Relaxed crystal structures

ScNbO4 (P2/c), relaxed in r2SCAN:
{"group": "P2/c", "cell": {"a": 5.529, "b": 5.537, "c": 5.835, "beta": 117.75}, "sites": [["Sc", "2f", 0.5, 0.3744, 0.25], ["Nb", "2e", 0, 0.8664, 0.25], ["O", "4g", 0.191, 0.1196, 0.1515], ["O", "4g", 0.7121, 0.6366, 0.1606]]}

ScNbO4 (I-4m2), relaxed in r2SCAN:
{"group": "I-4m2", "cell": {"a": 3.934, "c": 10.191}, "sites": [["Nb", "2a", 0, 0, 0], ["Sc", "2c", 0, 0.5, 0.25], ["O", "4e", 0, 0, 0.1931], ["O", "4f", 0, 0.5, 0.0321]]}

ScNbO4 (C2/m), relaxed in PBEsol:
{"group": "C2/m", "cell": {"a": 12.834, "b": 3.893, "c": 6.82, "beta": 107.09}, "sites": [["Sc", "4i", 0.1984, 0, 0.3021], ["Nb", "4i", 0.1017, 0, 0.7176], ["O", "4i", 0.1359, 0, 0.9944], ["O", "4i", 0.2502, 0, 0.6441], ["O", "4i", 0.0521, 0, 0.3663], ["O", "4i", 0.3698, 0, 0.3019]]}

LuNbO4 (C2/m), relaxed in r2SCAN:
{"group": "C2/m", "cell": {"a": 13.311, "b": 3.962, "c": 7.059, "beta": 106.53}, "sites": [["Lu", "4i", 0.1964, 0, 0.2914], ["Nb", "4i", 0.0985, 0, 0.7095], ["O", "4i", 0.1332, 0, 0.9767], ["O", "4i", 0.2423, 0, 0.6406], ["O", "4i", 0.0494, 0, 0.3677], ["O", "4i", 0.3755, 0, 0.3075]]}

AcTaO4 (Cmc21), relaxed in PBEsol:
{"group": "Cmc2_1", "cell": {"a": 3.99, "b": 14.614, "c": 5.762}, "sites": [["Ac", "4a", 0, 0.1635, 0], ["Ta", "4a", 0, 0.4141, 0.0437], ["O", "4a", 0, 0.0821, 0.5701], ["O", "4a", 0, 0.3022, 0.2442], ["O", "4a", 0, 0.3364, 0.7813], ["O", "4a", 0, 0.4689, 0.3822]]}

AcNbO4 (P2/c), relaxed in r2SCAN:
{"group": "P2/c", "cell": {"a": 5.403, "b": 5.88, "c": 5.596, "beta": 95.01}, "sites": [["Ac", "2e", 0, 0.7617, 0.25], ["Nb", "2f", 0.5, 0.3148, 0.25], ["O", "4g", 0.2793, 0.4417, 0.481], ["O", "4g", 0.2682, 0.1076, 0.118]]}

AcNbO4 (P2/c), relaxed in PBEsol:
{"group": "P2/c", "cell": {"a": 5.384, "b": 5.834, "c": 5.545, "beta": 95.8}, "sites": [["Ac", "2e", 0, 0.762, 0.25], ["Nb", "2f", 0.5, 0.3191, 0.25], ["O", "4g", 0.2797, 0.4436, 0.486], ["O", "4g", 0.2644, 0.1076, 0.1229]]}
